Relaxed point defects in Mg2ZnBN3 (P63/mmc)

Each is one defect in a periodic cell, named by the atoms that it adds and removes. Nearby atoms may have rearranged, and its site needn't be the most stable one. Unless it was free, the lattice is the bulk crystal's, which may come from another functional.

One interstitial B atom (B19Mg36N54Zn18, charge +3), relaxed in r2SCAN:
127
Lattice="10.3328 0 0 5.1664 8.9485 0 0 0 16.4794" pbc="T T T"
B 12.057 2.997 0.004
B 8.624 8.943 0.004
B 15.488 8.943 0.003
B 5.151 2.974 0.072
B 8.628 2.975 0.073
B 6.89 5.986 0.073
N 10.335 5.967 1.322
N 13.773 5.967 1.321
N 12.054 8.944 1.321
N 5.145 2.97 1.429
N 8.631 2.97 1.43
N 12.054 3.001 1.354
N 6.888 5.99 1.43
N 8.626 8.938 1.354
N 15.481 8.938 1.353
Mg 12.056 5.013 1.945
Mg 10.369 7.935 1.944
Mg 13.742 7.934 1.946
Mg 6.889 1.948 1.956
Mg 3.406 1.967 1.962
Mg 10.372 1.966 1.96
Mg 5.132 4.992 1.956
Mg 8.646 4.992 1.955
Mg 6.887 8.001 1.959
B 1.732 1.004 4.111
N 3.032 1.749 4.11
N 10.754 1.744 4.111
N 6.893 1.94 4.111
Zn 5.371 3.102 4.109
Zn 8.414 3.101 4.108
Zn 12.045 3.271 4.115
N 5.127 5.002 4.111
N 8.653 4.999 4.111
N 12.055 5.098 4.11
Zn 6.891 5.742 4.11
Zn 10.341 5.97 4.11
Zn 13.768 5.971 4.111
N 10.443 7.892 4.11
N 13.674 7.894 4.111
N 6.886 8.445 4.111
Zn 8.853 8.79 4.113
Zn 15.254 8.807 4.116
Zn 12.056 8.938 4.111
Mg 3.41 1.968 6.259
Mg 6.889 1.951 6.265
Mg 10.369 1.967 6.263
Mg 5.134 4.99 6.264
Mg 8.644 4.99 6.266
Mg 12.056 5.015 6.275
Mg 10.371 7.933 6.276
Mg 13.741 7.933 6.275
Mg 6.888 7.997 6.264
N 5.145 2.97 6.795
N 8.631 2.97 6.794
N 6.887 5.989 6.794
N 12.054 3.002 6.865
N 10.335 5.966 6.9
N 13.774 5.966 6.9
N 8.627 8.938 6.865
N 12.054 8.945 6.901
N 15.481 8.938 6.867
B 6.89 0.001 8.248
B 5.152 2.975 8.151
B 8.627 2.975 8.151
B 12.056 2.998 8.216
B 3.447 5.966 8.247
B 6.889 5.984 8.151
B 10.334 5.966 8.247
B 8.624 8.942 8.215
B 15.488 8.943 8.217
N 0.003 0.003 9.547
N 3.448 0.002 9.544
N 1.726 2.987 9.545
N 5.169 2.985 9.481
N 8.615 2.985 9.481
N 6.891 5.969 9.481
N 6.892 0.006 9.576
N 3.451 5.967 9.575
N 10.334 5.967 9.576
Mg 6.89 3.978 10.229
Mg 1.725 0.996 10.259
Mg 5.165 1.004 10.256
Mg 8.615 1.004 10.257
Mg 3.451 3.972 10.256
Mg 10.33 3.972 10.257
Mg 5.177 6.96 10.257
Mg 8.604 6.96 10.256
Mg 12.057 6.961 10.274
Zn 0.001 -0.001 12.349
Zn 6.889 0.002 12.348
N 1.72 0.993 12.349
N 5.162 0.999 12.349
Zn 1.723 2.983 12.349
N 3.449 3.97 12.349
Zn 3.446 5.964 12.348
Zn 10.331 5.963 12.348
N 8.602 6.957 12.35
N 12.052 6.958 12.348
Zn 3.443 0 12.35
N 8.611 0.999 12.351
Zn 5.169 2.983 12.352
Zn 8.608 2.984 12.353
N 6.887 3.976 12.353
N 10.325 3.969 12.35
Zn 6.889 5.964 12.352
N 5.171 6.956 12.351
Mg 1.725 0.996 14.44
Mg 5.165 1.003 14.443
Mg 8.615 1.003 14.443
Mg 3.451 3.972 14.443
Mg 10.33 3.972 14.443
Mg 5.176 6.961 14.443
Mg 8.604 6.96 14.443
Mg 12.057 6.961 14.422
Mg 6.891 3.978 14.476
N 6.891 0.005 15.125
N 3.45 5.967 15.125
N 10.334 5.967 15.126
N 0.003 0.003 15.154
N 3.448 0.002 15.154
N 1.726 2.986 15.154
N 5.168 2.985 15.221
N 8.616 2.985 15.223
N 6.892 5.97 15.223
B 6.889 0 16.454
B 3.445 5.967 16.454
B 10.334 5.967 16.454

One interstitial B atom (B19Mg36N54Zn18, charge +2, atomic moments summing to 0.6 μB), relaxed in r2SCAN:
127
Lattice="10.3328 0 0 5.1664 8.9485 0 0 0 16.4794" pbc="T T T"
B 5.159 2.98 0.014
B 8.621 2.98 0.017
B 12.056 2.998 0.004
B 6.89 5.975 0.018
B 8.625 8.942 0.005
B 15.489 8.943 0.007
N 6.889 0 1.316
N 3.445 5.966 1.316
N 10.333 5.966 1.315
N 5.153 2.976 1.364
N 8.622 2.976 1.367
N 12.054 3.002 1.352
N 6.888 5.978 1.368
N 8.627 8.937 1.352
N 15.483 8.939 1.354
Mg 3.426 1.978 1.971
Mg 6.888 1.971 1.964
Mg 10.352 1.979 1.975
Mg 5.149 4.98 1.964
Mg 8.631 4.982 1.962
Mg 12.056 5.016 1.952
Mg 10.372 7.934 1.953
Mg 13.741 7.934 1.955
Mg 6.889 7.976 1.975
Zn 6.889 0.007 4.111
B 1.732 1.004 4.111
N 10.772 1.743 4.111
N 3.032 1.753 4.111
N 6.881 1.957 4.113
Zn 5.28 3.048 4.114
Zn 8.455 3.071 4.117
Zn 12.048 3.272 4.114
N 5.133 4.98 4.113
N 8.646 4.99 4.113
N 12.056 5.103 4.111
Zn 6.887 5.773 4.117
Zn 3.45 5.964 4.111
Zn 10.332 5.966 4.11
N 10.446 7.891 4.111
N 13.67 7.892 4.112
N 6.894 8.464 4.111
Zn 8.855 8.797 4.114
Zn 15.257 8.807 4.115
Mg 3.426 1.978 6.249
Mg 10.352 1.979 6.246
Mg 6.889 7.976 6.246
Mg 6.886 1.969 6.259
Mg 5.147 4.979 6.259
Mg 8.632 4.984 6.261
Mg 12.056 5.017 6.268
Mg 10.373 7.933 6.268
Mg 13.739 7.933 6.267
N 6.889 -0.001 6.907
N 5.152 2.975 6.858
N 8.622 2.976 6.853
N 12.054 3.002 6.869
N 3.444 5.966 6.907
N 6.888 5.977 6.852
N 10.334 5.967 6.907
N 8.627 8.937 6.868
N 15.482 8.939 6.866
B 5.159 2.98 8.208
B 8.62 2.98 8.203
B 12.056 2.998 8.216
B 6.89 5.975 8.202
B 8.624 8.942 8.216
B 15.489 8.944 8.213
B 6.891 0.002 8.251
B 3.448 5.968 8.251
B 10.334 5.968 8.251
N 0.002 0.003 9.545
N 3.45 0.002 9.548
N 1.726 2.987 9.548
N 5.168 2.986 9.54
N 8.616 2.986 9.535
N 6.892 5.969 9.534
N 6.893 0.004 9.581
N 3.451 5.969 9.581
N 10.335 5.969 9.582
Mg 1.725 0.995 10.256
Mg 5.166 0.999 10.263
Mg 8.616 0.999 10.262
Mg 3.446 3.975 10.263
Mg 6.891 3.978 10.25
Mg 10.335 3.974 10.263
Mg 5.174 6.964 10.262
Mg 8.607 6.964 10.263
Mg 12.057 6.961 10.275
Zn 6.889 0.004 12.349
N 5.16 0.993 12.349
N 8.614 0.994 12.349
Zn 1.722 2.984 12.349
Zn 5.169 2.981 12.35
N 3.447 3.971 12.349
N 6.887 3.978 12.35
N 10.327 3.97 12.349
Zn 3.444 5.963 12.349
Zn 10.333 5.963 12.349
N 5.166 6.957 12.349
N 8.608 6.958 12.349
N 12.053 6.961 12.349
Zn 5.169 8.947 12.349
Zn 8.607 8.948 12.349
N 1.72 0.995 12.35
Zn 8.607 2.982 12.35
Zn 6.889 5.966 12.35
Mg 1.724 0.995 14.445
Mg 5.166 0.999 14.436
Mg 8.616 0.999 14.436
Mg 3.446 3.975 14.436
Mg 10.335 3.974 14.436
Mg 5.174 6.964 14.436
Mg 8.607 6.963 14.436
Mg 12.057 6.961 14.423
Mg 6.891 3.977 14.451
N 6.892 0.003 15.121
N 3.45 5.969 15.12
N 10.335 5.969 15.12
N 0.001 0.003 15.154
N 3.451 0.002 15.152
N 1.726 2.988 15.152
N 5.168 2.985 15.161
N 8.616 2.985 15.164
N 6.892 5.969 15.165
B 6.891 0.002 16.451
B 3.448 5.967 16.451
B 10.334 5.967 16.45

N in place of one Mg atom (B18Mg35N55Zn18, charge +1), relaxed in r2SCAN:
126
Lattice="10.3328 0 0 5.1664 8.9485 0 0 0 16.4794" pbc="T T T"
B 5.165 2.98 0
B 6.891 5.965 -0.001
B 1.775 3.012 0.079
B 8.554 3.013 0.077
B 5.164 8.881 0.099
N 5.163 2.972 1.341
N 6.897 5.969 1.34
N 10.331 6.01 1.31
N 13.762 5.969 1.337
N 8.647 8.93 1.308
N 12.011 8.927 1.306
N 1.924 3.1 1.399
N 8.396 3.103 1.395
N 5.162 8.698 1.419
Mg 3.479 1.939 1.929
Mg 6.848 1.936 1.926
Mg 8.638 5.03 1.926
Mg 12.025 5.029 1.929
Mg 6.96 7.944 1.926
Mg 13.699 7.943 1.928
Mg 5.164 4.974 1.955
Mg 10.33 7.956 1.995
N 10.333 1.996 2.847
Zn 2.234 3.282 3.939
Zn 8.103 3.279 3.923
Zn 5.166 8.365 3.899
N 10.342 2.012 3.982
N 3.497 1.937 4.109
N 6.841 1.938 4.105
Zn 5.168 2.991 4.075
N 5.167 4.973 4.097
N 8.629 5.044 4.102
N 12.036 5.048 4.109
Zn 3.451 5.966 4.078
Zn 6.882 5.965 4.072
Zn 10.33 6.005 4.104
N 6.957 7.939 4.1
N 13.707 7.942 4.103
N 10.333 7.959 4.12
Zn 8.637 8.93 4.107
Zn 12.023 8.931 4.107
Mg 3.45 1.98 6.234
Mg 6.883 1.98 6.231
Mg 5.166 4.975 6.22
Mg 8.616 4.988 6.227
Mg 12.047 4.989 6.233
Mg 6.896 7.958 6.224
Mg 10.33 7.957 6.236
Mg 13.768 7.961 6.226
Mg 10.333 1.996 6.362
N 3.439 0.001 6.885
N 6.887 0.001 6.884
N 10.331 0.014 6.872
N 5.165 2.984 6.882
N 8.615 2.985 6.869
N 12.047 2.985 6.874
N 6.886 5.97 6.881
N 10.329 5.969 6.888
N 13.775 5.971 6.881
B 0 0.002 8.221
B 3.441 0.001 8.23
B 6.89 0.001 8.228
B 1.725 2.988 8.223
B 5.167 2.987 8.227
B 8.608 2.988 8.219
B 3.447 5.968 8.226
B 6.886 5.968 8.225
B 10.331 5.966 8.232
N 8.611 2.986 9.55
N 0.002 0 9.552
N 3.443 0.002 9.562
N 6.893 0.002 9.561
N 1.725 2.985 9.554
N 5.168 2.986 9.56
N 3.448 5.966 9.56
N 6.889 5.966 9.559
N 10.335 5.963 9.564
Mg 1.724 0.994 10.283
Mg 5.167 0.994 10.274
Mg 8.609 0.995 10.282
Mg 3.447 3.979 10.279
Mg 6.887 3.978 10.278
Mg 10.332 3.977 10.284
Mg 5.167 6.957 10.278
Mg 8.61 6.96 10.275
Mg 12.056 6.96 10.274
Zn 0 -0.001 12.386
Zn 3.436 0.001 12.382
Zn 6.893 0.004 12.381
N 1.713 0.996 12.375
N 5.162 0.991 12.354
N 8.615 0.993 12.375
Zn 5.166 2.984 12.378
Zn 8.609 2.981 12.389
Zn 12.054 2.983 12.388
N 3.441 3.973 12.368
N 6.888 3.975 12.368
N 10.329 3.968 12.374
Zn 3.444 5.963 12.381
Zn 6.884 5.965 12.38
Zn 10.333 5.957 12.378
N 5.162 6.96 12.369
N 8.609 6.956 12.355
N 12.052 6.958 12.354
Mg 5.167 1.005 14.44
Mg 8.601 6.953 14.442
Mg 12.063 6.952 14.44
Mg 1.69 1.007 14.501
Mg 8.641 1.008 14.501
Mg 10.334 3.943 14.499
Mg 3.422 3.963 14.479
Mg 6.909 3.963 14.478
Mg 5.167 6.987 14.48
N 5.167 2.984 15.145
N 3.447 5.965 15.141
N 6.888 5.964 15.144
N 10.334 5.972 15.117
N 8.618 8.946 15.115
N 12.05 8.944 15.114
N 10.333 0.009 15.228
N 8.621 2.977 15.206
N 12.047 2.976 15.208
B 10.333 5.992 16.448
B 8.634 8.938 16.446
B 12.029 8.935 16.444
B 13.772 5.965 16.476

N in place of one Mg atom (B18Mg35N55Zn18, charge -1, atomic moments summing to 1.4 μB), loosely relaxed in r2SCAN:
126
Lattice="10.3328 0 0 5.1664 8.9485 0 0 0 16.4794" pbc="T T T"
B 1.776 3.034 0.069
B 8.557 3.036 0.063
B 5.168 8.916 0.133
N 5.169 2.976 1.289
N 6.889 5.993 1.277
N 10.335 6.037 1.27
N 13.785 5.991 1.273
N 8.648 8.942 1.276
N 12.029 8.944 1.275
N 1.922 3.126 1.378
N 8.413 3.131 1.372
N 5.172 8.779 1.449
Mg 3.485 1.962 1.939
Mg 6.86 1.964 1.94
Mg 8.622 5.066 1.935
Mg 12.049 5.069 1.934
Mg 5.171 4.978 1.953
Mg 6.955 7.946 1.953
Mg 13.721 7.947 1.958
Mg 10.341 7.98 1.997
Zn 1.852 3.092 3.694
Zn 8.479 3.098 3.699
Zn 5.169 8.668 3.769
N 10.333 2.497 3.952
N 12.062 5.028 4.049
Zn 3.445 0.005 4.095
Zn 6.892 0.005 4.092
N 3.451 1.986 4.056
N 6.888 1.986 4.055
Zn 5.169 2.977 4.057
N 5.169 4.966 4.064
N 8.61 5.035 4.053
Zn 3.449 5.954 4.07
Zn 6.885 5.953 4.064
Zn 10.337 5.983 4.077
N 6.946 7.91 4.066
N 13.727 7.909 4.069
N 10.334 7.975 4.085
N 10.305 1.438 4.671
Mg 3.397 2.004 6.15
Mg 6.928 2.005 6.148
Mg 8.62 4.933 6.145
Mg 12.04 4.932 6.141
Mg 5.163 4.956 6.169
Mg 6.861 7.949 6.172
Mg 13.802 7.946 6.172
Mg 10.336 7.962 6.179
Mg 10.323 1.896 6.584
N 5.161 2.962 6.848
N 3.426 0.004 6.86
N 6.905 0.009 6.861
N 3.431 5.931 6.861
N 6.892 5.934 6.859
N 10.328 5.957 6.859
N 1.724 2.985 6.957
N 8.591 2.99 6.962
N 5.164 8.802 7.076
B 3.427 0.011 8.199
B 6.906 0.014 8.199
B 5.163 2.976 8.187
B 3.444 5.948 8.199
B 6.883 5.949 8.197
B 10.33 5.957 8.197
B 1.747 3.002 8.291
B 8.576 3.004 8.295
B 5.165 8.847 8.403
N 3.437 0.009 9.539
N 6.898 0.012 9.54
N 5.167 2.989 9.529
N 3.452 5.965 9.54
N 6.881 5.965 9.539
N 10.331 5.966 9.538
N 8.606 2.988 9.633
N 12.058 2.99 9.628
N 5.166 8.945 9.737
Mg 5.164 0.996 10.235
Mg 8.602 6.963 10.236
Mg 12.058 6.963 10.233
Mg 1.744 0.998 10.304
Mg 8.589 0.998 10.307
Mg 3.457 3.986 10.261
Mg 6.871 3.988 10.263
Mg 10.331 3.995 10.287
Mg 5.165 6.922 10.292
N 5.161 0.993 12.328
N 8.607 6.96 12.328
N 12.051 6.957 12.324
Zn 15.496 8.947 12.339
Zn 3.436 0.003 12.379
Zn 6.889 0 12.381
N 1.715 0.998 12.398
N 8.605 0.994 12.4
Zn 5.167 2.984 12.375
Zn 8.609 2.982 12.37
Zn 12.053 2.985 12.366
N 3.444 3.974 12.354
N 6.885 3.976 12.356
N 10.329 3.975 12.38
Zn 3.445 5.963 12.394
Zn 6.887 5.964 12.388
Zn 10.33 5.962 12.368
N 5.163 6.954 12.378
Mg 5.166 1.001 14.42
Mg 8.606 6.962 14.417
Mg 12.053 6.964 14.415
Mg 1.679 1.013 14.515
Mg 8.649 1.013 14.515
Mg 10.33 3.949 14.498
Mg 3.42 3.965 14.463
Mg 6.907 3.965 14.465
Mg 5.164 7.006 14.478
N 3.451 0 15.086
N 6.88 0 15.085
N 5.164 2.979 15.098
N 6.894 5.974 15.087
N 10.33 5.981 15.08
N 13.768 5.974 15.083
N 8.616 2.988 15.185
N 12.048 2.989 15.191
N 10.332 0.01 15.252
B 5.166 2.978 16.437
B 6.891 5.983 16.425
B 10.333 6.012 16.415
B 13.776 5.982 16.421
B 8.635 8.942 16.422
B 12.036 8.944 16.42

N in place of one Mg atom (B18Mg35N55Zn18, charge -3), loosely relaxed in r2SCAN:
126
Lattice="10.3328 0 0 5.1664 8.9485 0 0 0 16.4794" pbc="T T T"
B 6.881 6.029 0.007
B 13.784 6.029 0.009
B 9.017 2.616 0.293
B 11.659 2.621 0.29
N 10.336 1.664 0.399
N 10.331 0.214 1.223
N 3.476 0.097 1.306
N 6.855 0.095 1.304
N 5.172 3.118 1.298
N 10.334 6.069 1.278
N 6.848 6.173 1.332
N 13.818 6.172 1.334
N 1.863 3.118 1.485
N 8.479 3.116 1.488
Mg 3.493 2.101 1.993
Mg 6.851 2.098 1.993
Mg 5.169 5.084 2.012
Mg 8.586 5.053 1.959
Mg 12.083 5.052 1.959
Mg 10.333 8.021 2.016
Mg 6.875 8.167 2.009
Mg 13.79 8.167 2.007
Zn 8.788 2.945 3.645
Zn 11.906 2.95 3.654
Zn 6.919 6.061 4.049
Zn 3.457 0.1 4.1
Zn 6.877 0.097 4.099
Zn 10.332 0.205 4.061
N 3.458 2.071 4.092
N 6.897 2.066 4.09
Zn 5.18 3.049 4.095
N 8.611 5.042 4.059
N 12.064 5.045 4.059
N 5.173 5.065 4.098
Zn 10.334 6 4.059
Zn 13.754 6.059 4.051
N 10.336 8.013 4.102
N 6.882 8.059 4.094
N 13.79 8.056 4.091
N 10.347 2.079 4.383
Mg 8.615 4.942 6.12
Mg 12.057 4.944 6.121
Mg 3.397 2.072 6.153
Mg 6.946 2.07 6.152
Mg 5.169 5.03 6.174
Mg 6.875 8.01 6.174
Mg 10.333 7.98 6.182
Mg 13.792 8.008 6.174
Mg 10.336 2.069 6.333
N 3.442 0.049 6.898
N 6.891 0.048 6.897
N 5.17 3.036 6.896
N 6.901 6.004 6.896
N 10.334 5.978 6.881
N 13.767 6.004 6.897
N 10.332 0.01 6.961
N 8.583 3.045 7.021
N 12.087 3.046 7.019
B 3.442 0.001 8.233
B 6.889 0 8.232
B 5.168 2.992 8.23
B 3.436 5.944 8.232
B 6.898 5.944 8.231
B 10.333 5.931 8.215
B 1.749 2.993 8.346
B 8.586 2.992 8.348
B 5.165 8.905 8.29
N 5.166 2.942 9.573
N 3.439 5.893 9.574
N 6.892 5.893 9.573
N 10.332 5.899 9.558
N 5.165 8.873 9.628
N 8.611 8.898 9.575
N 12.051 8.897 9.574
N 1.723 2.925 9.686
N 8.608 2.924 9.687
Mg 1.71 0.919 10.311
Mg 8.616 0.917 10.311
Mg 5.164 0.965 10.283
Mg 3.457 3.914 10.334
Mg 6.872 3.914 10.335
Mg 10.331 3.934 10.328
Mg 5.165 6.882 10.298
Mg 8.613 6.897 10.27
Mg 12.047 6.897 10.27
N 1.718 0.909 12.377
N 5.157 0.94 12.373
N 8.594 0.907 12.376
Zn 1.699 2.898 12.423
Zn 8.627 2.894 12.425
N 3.416 3.89 12.448
N 6.907 3.885 12.448
N 10.327 3.901 12.42
Zn 3.429 5.867 12.429
Zn 6.895 5.863 12.428
Zn 10.325 5.877 12.445
N 5.162 6.84 12.373
N 8.604 6.889 12.364
N 12.045 6.886 12.364
Zn 8.607 8.887 12.39
Zn 12.039 8.883 12.389
Zn 5.162 2.953 12.521
Zn 5.158 8.845 12.502
Mg 5.162 0.924 14.469
Mg 1.707 0.962 14.477
Mg 8.618 0.96 14.477
Mg 5.164 6.82 14.48
Mg 8.602 6.891 14.465
Mg 12.059 6.891 14.465
Mg 3.306 3.841 14.637
Mg 7.027 3.839 14.637
Mg 10.329 3.805 14.586
N 5.165 8.776 14.986
N 5.167 2.905 15.117
N 10.332 5.896 15.09
N 8.617 8.869 15.12
N 12.043 8.868 15.118
N 3.418 5.879 15.157
N 6.913 5.878 15.156
N 1.66 2.832 15.356
N 8.673 2.827 15.36
B 10.332 0.331 16.271
B 10.333 5.976 16.428
B 3.46 0.012 16.456
B 6.869 0.01 16.454
B 5.169 3.005 16.453

N in place of one Mg atom (B18Mg35N55Zn18, charge -2, atomic moments summing to 0.8 μB), loosely relaxed in r2SCAN:
126
Lattice="10.3328 0 0 5.1664 8.9485 0 0 0 16.4794" pbc="T T T"
B 6.879 6.032 0.008
B 13.783 6.032 0.013
B 9.023 2.616 0.318
B 11.652 2.619 0.311
N 10.337 1.671 0.432
N 3.48 0.098 1.312
N 6.859 0.099 1.314
N 10.335 0.238 1.255
N 5.175 3.113 1.308
N 10.335 6.074 1.28
N 6.847 6.173 1.337
N 13.815 6.172 1.342
N 1.848 3.111 1.521
N 8.498 3.114 1.53
Mg 8.586 5.068 1.938
Mg 12.08 5.059 1.943
Mg 3.493 2.096 1.976
Mg 6.857 2.097 1.979
Mg 5.167 5.083 1.995
Mg 10.337 8.024 2
Mg 6.88 8.165 1.992
Mg 13.795 8.167 1.992
Zn 8.818 2.987 3.614
Zn 11.895 2.957 3.608
Zn 3.471 0.095 4.106
Zn 6.901 0.089 4.106
Zn 10.356 0.184 4.062
N 3.452 2.057 4.1
N 6.876 2.053 4.102
Zn 5.177 3.075 4.104
N 8.607 5.035 4.062
N 12.049 5.031 4.067
N 5.167 5.065 4.096
Zn 10.339 6.006 4.064
Zn 6.924 6.062 4.054
Zn 13.754 6.053 4.053
N 10.345 8.013 4.1
N 6.886 8.057 4.095
N 13.794 8.051 4.095
N 10.331 2.054 4.39
Mg 12.056 4.948 6.146
Mg 8.61 4.951 6.143
Mg 3.395 2.067 6.18
Mg 6.933 2.063 6.184
Mg 5.166 5.031 6.193
Mg 6.88 8.001 6.196
Mg 10.333 7.982 6.202
Mg 13.791 8.001 6.198
Mg 10.326 2.063 6.363
N 3.441 0.049 6.887
N 6.892 0.047 6.887
N 10.333 0.01 6.943
N 5.164 3.035 6.883
N 6.897 6.002 6.887
N 10.332 5.98 6.869
N 13.766 6.002 6.888
N 8.579 3.044 7.004
N 12.075 3.041 7.001
B 3.44 0 8.225
B 5.164 2.992 8.221
B 3.436 5.943 8.226
B 6.895 5.942 8.225
B 10.332 5.931 8.207
B 12.057 8.947 8.225
B 1.742 2.991 8.332
B 8.583 2.993 8.334
B 5.167 8.907 8.276
N 10.332 5.897 9.548
N 5.165 2.941 9.561
N 3.442 5.893 9.565
N 6.889 5.893 9.565
N 5.166 8.873 9.612
N 8.609 8.896 9.564
N 12.054 8.895 9.564
N 1.723 2.926 9.67
N 8.606 2.925 9.672
Mg 1.71 0.921 10.304
Mg 8.618 0.919 10.303
Mg 5.163 0.962 10.275
Mg 3.456 3.914 10.326
Mg 6.872 3.915 10.327
Mg 10.33 3.932 10.321
Mg 5.164 6.885 10.293
Mg 8.613 6.895 10.263
Mg 12.048 6.895 10.264
N 1.716 0.909 12.376
N 5.159 0.946 12.366
N 8.597 0.909 12.377
Zn 1.697 2.896 12.408
Zn 8.628 2.895 12.408
N 3.409 3.887 12.445
N 6.912 3.883 12.446
N 10.328 3.899 12.423
Zn 3.428 5.866 12.421
Zn 6.895 5.863 12.421
Zn 10.325 5.877 12.446
N 5.161 6.839 12.372
N 8.603 6.891 12.358
N 12.045 6.887 12.359
Zn 8.609 8.889 12.386
Zn 12.041 8.885 12.386
Zn 5.161 2.957 12.513
Zn 5.158 8.843 12.492
Mg 5.162 0.923 14.459
Mg 1.71 0.963 14.479
Mg 8.616 0.961 14.48
Mg 5.164 6.832 14.478
Mg 8.602 6.891 14.457
Mg 12.06 6.892 14.457
Mg 3.307 3.841 14.633
Mg 7.027 3.839 14.633
Mg 10.328 3.804 14.593
N 5.166 8.786 15.015
N 5.168 2.901 15.125
N 10.333 5.896 15.093
N 8.619 8.867 15.125
N 12.04 8.868 15.128
N 3.418 5.88 15.165
N 6.912 5.878 15.161
N 1.662 2.832 15.387
N 8.67 2.826 15.395
B 10.334 0.338 16.296
B 10.334 5.981 16.428
B 3.464 0.011 16.458
B 6.869 0.013 16.46
B 5.171 3.001 16.459

N in place of one Zn atom (B18Mg36N55Zn17, charge +1), loosely relaxed in r2SCAN:
126
Lattice="10.3328 0 0 5.1664 8.9485 0 0 0 16.4794" pbc="T T T"
B 5.192 2.998 0.003
B 13.772 5.975 0
B 12.059 8.94 0.002
B 8.637 2.971 0.062
B 6.894 5.996 0.063
N 15.456 8.925 1.231
N 3.447 0.02 1.339
N 1.738 2.975 1.338
N 5.21 3.007 1.346
N 10.329 5.964 1.332
N 13.766 5.971 1.34
N 12.054 8.936 1.342
N 8.657 2.961 1.411
N 6.896 6.017 1.412
Mg 6.906 1.947 1.994
Mg 10.387 1.878 1.958
Mg 3.481 2.013 1.972
Mg 5.139 5.008 1.993
Mg 8.633 4.982 1.981
Mg 12.05 4.976 1.983
Mg 10.334 7.948 1.982
Mg 6.816 8.058 1.954
Mg 13.822 7.98 2.094
N 10.729 1.592 4.036
N 6.742 8.496 4.032
Zn 3.579 0.12 4.099
N 6.882 1.93 4.121
N 3.546 2.039 4.103
Zn 1.899 3.038 4.1
Zn 5.225 3.016 4.109
N 11.994 4.931 4.112
N 5.108 4.994 4.119
N 8.622 4.983 4.126
Zn 10.344 5.972 4.112
Zn 13.702 5.997 4.117
N 10.266 7.923 4.11
N 13.692 7.909 4.135
Zn 12.042 8.871 4.121
Zn 8.358 3.091 4.18
Zn 6.849 5.695 4.189
N 0.968 0.558 4.637
Mg 10.36 1.783 6.219
Mg 6.847 1.912 6.249
Mg 3.445 1.989 6.242
Mg 12.004 4.938 6.244
Mg 5.084 4.977 6.247
Mg 10.278 7.931 6.244
Mg 13.745 7.936 6.184
Mg 6.72 8.081 6.219
Mg 8.632 4.983 6.272
N 8.623 2.93 6.777
N 6.853 6.004 6.776
N 12.012 2.923 6.858
N 5.161 2.982 6.896
N 13.708 5.92 6.904
N 10.309 5.953 6.915
N 8.535 8.941 6.856
N 11.981 8.91 6.906
N 15.346 8.862 7.09
B 8.623 2.948 8.128
B 6.866 5.995 8.128
B 5.164 2.984 8.239
B 12.031 2.952 8.202
B 13.739 5.947 8.243
B 8.57 8.945 8.199
B 12.02 8.925 8.244
B 10.326 5.963 8.256
B 15.415 8.901 8.414
N 3.439 0.002 9.534
N 1.72 2.98 9.537
N 8.61 2.981 9.464
N 6.887 5.967 9.464
N 5.169 2.987 9.573
N 10.332 5.966 9.589
N 13.773 5.963 9.578
N 12.051 8.947 9.58
N 10.331 0 9.744
Mg 6.901 3.985 10.229
Mg 10.325 3.96 10.243
Mg 8.593 6.964 10.241
Mg 1.737 1.004 10.277
Mg 5.156 0.988 10.257
Mg 8.582 1.014 10.278
Mg 3.433 3.972 10.26
Mg 5.168 6.925 10.277
Mg 12.059 6.962 10.274
Zn 5.17 2.984 12.348
Zn 10.33 5.964 12.347
N 8.599 6.954 12.348
Zn 15.495 8.947 12.338
Zn 6.882 0 12.36
N 1.729 0.998 12.353
N 5.159 0.993 12.353
N 8.592 1.006 12.361
Zn 1.722 2.982 12.356
Zn 8.609 2.982 12.354
N 3.442 3.971 12.355
N 6.895 3.98 12.35
N 10.324 3.97 12.35
Zn 3.441 5.961 12.355
Zn 6.885 5.963 12.359
N 5.167 6.939 12.36
N 12.051 6.957 12.362
Zn 8.609 8.947 12.356
Mg 1.722 0.994 14.428
Mg 5.171 0.997 14.447
Mg 8.598 1 14.441
Mg 3.447 3.98 14.449
Mg 5.167 6.947 14.442
Mg 6.894 3.982 14.472
Mg 10.33 3.972 14.455
Mg 8.604 6.962 14.454
Mg 12.056 6.963 14.451
N 10.33 -0.001 15.046
N 3.444 0.005 15.141
N 6.888 0.002 15.145
N 1.724 2.982 15.14
N 5.17 2.986 15.148
N 3.444 5.966 15.143
N 10.329 5.966 15.136
N 8.613 2.985 15.206
N 6.893 5.968 15.207
B 15.469 8.932 16.378
B 3.447 0.012 16.475
B 1.731 2.98 16.475
B 10.33 5.965 16.469
